Relaxed surfaces of KAl11O17 (P63/mmc)

Miller indices refer to the conventional cell with roughly a = 5.6 Å, c = 22.7 Å. A slab's termination, or an adsorbate's site, needn't be the most stable one. Unless it was free, the lattice is the bulk crystal's, which may come from another functional.

A (0001) slab (44 Al, 4 K and 68 O atoms), relaxed in r2SCAN:
116
Lattice="5.5953 0 0 0 9.6914 0 0 0 38.3006" pbc="T T F"
K 2.798 6.617 7.46
O 0 6.511 7.681
Al 0 6.484 9.341
Al 2.798 1.644 9.849
O 2.798 9.666 10.141
O 1.357 2.477 10.151
O 4.239 2.477 10.151
O 0 4.891 10.214
O 1.408 7.277 10.191
O 4.187 7.277 10.191
O 0 0.038 10.288
O 2.798 4.867 10.255
Al 1.371 4.109 11.035
Al 4.225 4.109 11.035
Al 2.798 6.495 11.035
Al 1.387 8.853 11.03
Al 4.208 8.853 11.03
Al 0 1.65 11.083
O 0 3.247 12.204
O 2.798 8.116 12.206
O 1.33 0.807 12.335
O 4.266 0.807 12.335
O 2.798 3.332 12.326
O 1.488 5.622 12.349
O 4.107 5.622 12.349
O 0 8.202 12.343
Al 0 6.48 12.87
Al 2.798 1.649 12.955
Al 0 0.028 13.46
Al 2.798 4.862 13.458
Al 0 3.256 14.022
Al 2.798 8.099 14.019
O 0 1.548 14.586
O 1.483 4.101 14.586
O 4.112 4.101 14.586
O 2.798 6.39 14.585
O 1.32 8.962 14.582
O 4.275 8.962 14.582
O 2.798 1.64 14.743
O 0 6.486 14.699
Al 1.404 0.834 15.884
Al 4.191 0.834 15.884
Al 2.798 3.25 15.886
Al 1.393 5.683 15.86
Al 4.203 5.683 15.86
Al 0 8.091 15.861
O 0 0.019 16.659
O 0 4.893 16.744
O 2.798 4.875 16.656
O 1.379 7.283 16.744
O 4.216 7.283 16.744
O 2.798 0.045 16.759
O 1.417 2.436 16.763
O 4.179 2.436 16.763
Al 2.798 8.096 17.445
Al 0 3.26 17.452
K 0 6.484 19.141
O 2.798 8.103 19.147
K 2.798 1.639 19.16
O 0 3.257 19.154
Al 2.798 8.106 20.848
Al 0 3.25 20.855
O 0 4.89 21.541
O 1.381 7.282 21.538
O 4.214 7.282 21.538
O 0 0.029 21.644
O 2.798 0.047 21.556
O 1.418 2.437 21.556
O 4.177 2.437 21.556
O 2.798 4.865 21.641
Al 1.405 0.838 22.44
Al 4.19 0.838 22.44
Al 2.798 3.246 22.44
Al 1.393 5.68 22.417
Al 4.202 5.68 22.417
Al 0 8.096 22.415
O 2.798 1.64 23.602
O 0 6.486 23.557
O 0 1.545 23.716
O 1.478 4.116 23.718
O 4.118 4.116 23.718
O 2.798 6.393 23.714
O 1.315 8.946 23.715
O 4.281 8.946 23.715
Al 0 3.254 24.281
Al 2.798 8.102 24.279
Al 0 0.017 24.843
Al 2.798 4.874 24.841
Al 0 6.494 25.346
Al 2.798 1.634 25.43
O 1.309 0.776 25.951
O 4.286 0.776 25.951
O 2.798 3.357 25.958
O 1.468 5.653 25.966
O 4.127 5.653 25.966
O 0 8.178 25.974
O 0 3.271 26.094
O 2.798 8.093 26.097
Al 2.798 6.496 27.218
Al 0 1.649 27.266
Al 1.411 4.008 27.27
Al 4.185 4.008 27.27
Al 1.427 8.955 27.265
Al 4.168 8.955 27.265
O 0 0.021 28.046
O 2.798 4.884 28.012
O 2.798 0.045 28.086
O 1.39 2.431 28.109
O 4.206 2.431 28.109
O 1.441 7.323 28.15
O 4.154 7.323 28.15
O 0 4.821 28.16
Al 0 6.49 28.452
Al 2.798 1.638 28.959
O 2.798 1.666 30.62
K 0 1.771 30.84

A (0001) slab (22 Al, 2 K and 34 O atoms), relaxed in r2SCAN with the first 34 atoms held:
58
Lattice="5.5953 0 0 -2.7977 4.8457 0 0 0 36.5994" pbc="T T F"
Al 2.798 1.615 12.328
O 1.317 0.761 12.887
O 4.278 0.761 12.887
O 2.798 3.324 12.887
O 0 3.23 13.014
Al 0 1.622 14.171
Al -1.393 4.034 14.171
Al 1.393 4.034 14.171
O 0 0 14.959
O -1.38 2.434 15.052
O 1.38 2.434 15.052
O 0 4.824 15.052
Al 2.798 1.615 15.748
O 2.798 1.615 17.449
K 0 3.23 17.449
Al 2.798 1.615 19.15
O -1.38 2.434 19.846
O 1.38 2.434 19.846
O 0 4.824 19.846
O 0 0 19.94
Al 0 1.622 20.727
Al -1.393 4.034 20.727
Al 1.393 4.034 20.727
O 0 3.23 21.884
O 1.317 0.761 22.011
O 4.278 0.761 22.011
O 2.798 3.324 22.011
Al 2.798 1.615 22.57
Al 0 0 23.134
Al 0 3.23 23.699
O 0 1.521 24.258
O -1.48 4.085 24.258
O 1.48 4.085 24.258
O 2.798 1.615 24.384
Al 0 3.23 7.921
O 2.798 0.024 8.471
O 1.42 2.411 8.471
O 4.176 2.411 8.471
O 0 0 8.574
Al 1.402 0.809 9.355
Al 4.194 0.809 9.355
Al 2.798 3.227 9.355
O 2.798 1.615 10.499
O 0 1.526 10.634
O -1.477 4.083 10.634
O 1.477 4.083 10.634
Al 0 3.23 11.223
Al 0 0 11.774
Al 1.407 0.812 25.557
Al 4.189 0.812 25.557
Al 2.798 3.221 25.557
O 0 0 26.329
O 2.798 0.02 26.422
O 1.416 2.413 26.422
O 4.18 2.413 26.422
Al 0 3.23 27.165
K 2.798 1.615 28.833
O 0 3.23 28.869
